Relaxed structures: ZnO/Mg0.125Cd0.125Zn0.75O on GaN(10−10)

Each layer is strained to the substrate's lattice, and an alloy is one quasirandom cell.

A superlattice of the two layers (Cd4Mg4O64Zn56), relaxed in r2SCAN:
128
Lattice="10.362 0 0 0 6.364 0 0 0 23.0104" pbc="T T T"
O 5.905 1.589 0.905
Zn 8.982 1.585 0.921
O 0.68 4.77 0.882
Zn 3.848 4.769 0.883
O 5.823 4.77 0.869
Zn 9.061 4.768 0.879
Zn 3.935 1.589 0.981
O 0.572 1.588 1.13
Zn 1.272 3.211 1.94
O 3.248 3.187 1.888
Zn 6.46 3.205 1.88
O 8.425 3.204 1.89
Zn 1.272 6.33 1.94
Zn 6.46 6.337 1.88
O 8.424 6.332 1.891
O 3.248 6.353 1.886
O 5.836 3.183 3.743
O 5.836 6.363 3.743
Zn 3.863 0.001 3.752
O 0.65 3.195 3.796
Zn 3.863 3.181 3.753
Zn 9.042 3.183 3.754
O 0.651 6.35 3.796
Zn 9.043 6.359 3.754
Zn 1.265 1.59 4.745
O 3.242 1.591 4.723
Zn 6.456 1.591 4.722
O 8.428 1.589 4.735
O 3.244 4.773 4.712
Zn 6.455 4.773 4.723
O 8.422 4.772 4.739
Zn 1.273 4.772 4.768
O 0.652 1.595 6.612
Zn 3.86 1.596 6.588
O 5.835 1.595 6.592
Zn 9.041 1.593 6.606
O 0.642 4.777 6.615
Zn 3.874 4.778 6.562
O 5.844 4.777 6.592
Zn 9.035 4.776 6.603
O 3.246 3.203 7.536
O 3.246 6.354 7.536
Zn 1.272 0 7.579
Zn 6.45 0.005 7.576
O 8.42 0.003 7.585
Zn 1.273 3.191 7.578
Zn 6.45 3.186 7.576
O 8.42 3.184 7.583
O 0.645 3.223 9.431
Zn 3.866 3.223 9.392
Zn 9.038 3.21 9.445
O 0.646 6.334 9.433
Zn 3.865 6.333 9.392
Zn 9.04 6.341 9.447
O 5.841 0.003 9.452
O 5.841 3.189 9.452
O 3.168 1.596 10.197
Zn 1.208 1.6 10.367
Zn 6.514 1.596 10.396
O 8.481 1.594 10.424
Zn 1.284 4.776 10.454
O 3.271 4.778 10.463
Zn 6.446 4.778 10.451
O 8.417 4.775 10.464
O 0.678 1.584 12.249
Cd 3.877 1.6 12.224
O 6.05 1.591 12.304
Zn 9.045 1.598 12.319
O 0.634 4.793 12.302
O 5.849 4.777 12.337
Mg 9.047 4.767 12.313
Zn 3.867 4.791 12.352
Mg 1.232 0.014 13.273
Zn 1.229 3.182 13.261
Zn 6.503 3.197 13.33
O 8.469 3.198 13.308
O 8.483 6.348 13.305
Zn 6.515 6.354 13.329
O 3.192 3.281 13.396
O 3.174 6.289 13.395
O 0.597 0.134 15.092
O 0.595 3.033 15.095
Zn 3.916 0.036 15.19
O 5.897 0.009 15.196
Zn 9.009 0.036 15.203
Zn 3.91 3.148 15.198
Zn 9.005 3.141 15.198
O 5.893 3.171 15.199
O 3.412 4.777 16.115
Zn 1.284 1.577 16.21
Zn 6.448 1.59 16.238
Cd 1.235 4.769 16.198
Zn 6.509 4.772 16.18
O 8.504 4.77 16.211
O 3.28 1.59 16.252
O 8.412 1.588 16.254
O 0.654 1.604 18.079
Zn 3.851 1.602 18.146
O 5.834 1.59 18.117
Mg 9.06 1.578 18.096
O 6.106 4.769 18.102
Zn 8.996 4.769 18.139
Cd 3.927 4.778 18.191
O 0.619 4.761 18.255
Zn 1.219 0.029 19.133
Zn 6.508 0.029 19.132
O 8.47 0.03 19.119
Zn 6.52 3.148 19.131
O 8.485 3.135 19.119
Mg 1.221 3.153 19.145
O 3.183 0.134 19.261
O 3.165 3.063 19.255
O 5.889 3.181 20.99
Zn 9.003 3.189 21.021
O 0.592 3.257 20.967
O 0.587 6.265 20.971
Zn 8.997 6.346 21.012
O 5.887 6.354 20.994
Zn 3.912 3.174 21.051
Zn 3.91 6.363 21.063
Zn 6.449 1.586 22.024
O 8.439 1.584 22.035
Zn 1.269 4.757 22.005
O 3.255 4.767 22.017
Zn 6.453 4.767 22.018
O 8.415 4.768 22.035
Cd 1.299 1.581 22.115
O 3.476 1.59 22.103
